Relaxed point defects in Ca2ScSi2 (P4/mbm)

Each is one defect in a periodic cell, named by the atoms that it adds and removes. Nearby atoms may have rearranged, and its site needn't be the most stable one. Unless it was free, the lattice is the bulk crystal's, which may come from another functional.

One interstitial N atom (Ca24NSc12Si24, net moment 0.7 μB), relaxed in r2SCAN with the lattice free:
61
Lattice="-7.2468 -7.2468 0 -7.2468 7.2468 0 0 0 -13.6589" pbc="T T T"
Sc -7.246 -0.001 -13.631
Sc 0 -0.001 -13.631
Sc -3.623 -3.624 -13.415
Ca -8.51 -4.88 -11.383
N -3.623 -3.624 -11.383
Ca -5.885 -2.469 -11.383
Ca -2.468 -1.362 -11.383
Ca -9.613 -1.265 -11.383
Ca -4.88 1.263 -11.383
Ca -12.025 1.361 -11.383
Ca -8.608 2.468 -11.383
Ca -5.982 4.879 -11.383
Sc -3.623 -3.624 -9.351
Si -6.431 -4.531 -9.08
Si -8.116 -2.757 -9.107
Si -11.737 -0.87 -9.107
Si -4.53 -0.816 -9.08
Sc -7.246 -0.001 -9.135
Sc 0 -0.001 -9.135
Si -9.963 0.815 -9.08
Si -2.756 0.869 -9.107
Si -6.377 2.756 -9.107
Sc -3.623 3.623 -9.105
Si -8.062 4.53 -9.08
Ca -5.977 -2.385 -6.861
Ca -2.384 -1.27 -6.861
Ca -12.109 1.269 -6.861
Ca -8.516 2.384 -6.861
Ca -8.498 -4.887 -6.826
Ca -9.607 -1.252 -6.826
Ca -4.886 1.251 -6.826
Ca -5.995 4.886 -6.826
Si -6.369 -4.494 -4.553
Sc -3.623 -3.624 -4.553
Si -8.109 -2.757 -4.553
Si -11.737 -0.863 -4.553
Si -4.493 -0.878 -4.553
Sc -7.246 -0.001 -4.553
Sc 0 -0.001 -4.553
Si -10 0.877 -4.553
Si -2.756 0.862 -4.553
Si -6.384 2.756 -4.553
Sc -3.623 3.623 -4.553
Si -8.124 4.493 -4.553
Ca -8.498 -4.887 -2.281
Ca -9.607 -1.252 -2.281
Ca -4.886 1.251 -2.281
Ca -5.995 4.886 -2.281
Ca -5.977 -2.385 -2.246
Ca -2.384 -1.27 -2.246
Ca -12.109 1.269 -2.246
Ca -8.516 2.384 -2.246
Si -6.431 -4.531 -0.027
Si -8.116 -2.757 0
Si -11.737 -0.87 0
Si -4.53 -0.816 -0.027
Si -9.963 0.815 -0.027
Si -2.756 0.869 0
Si -6.377 2.756 0
Sc -3.623 3.623 -0.002
Si -8.062 4.53 -0.027
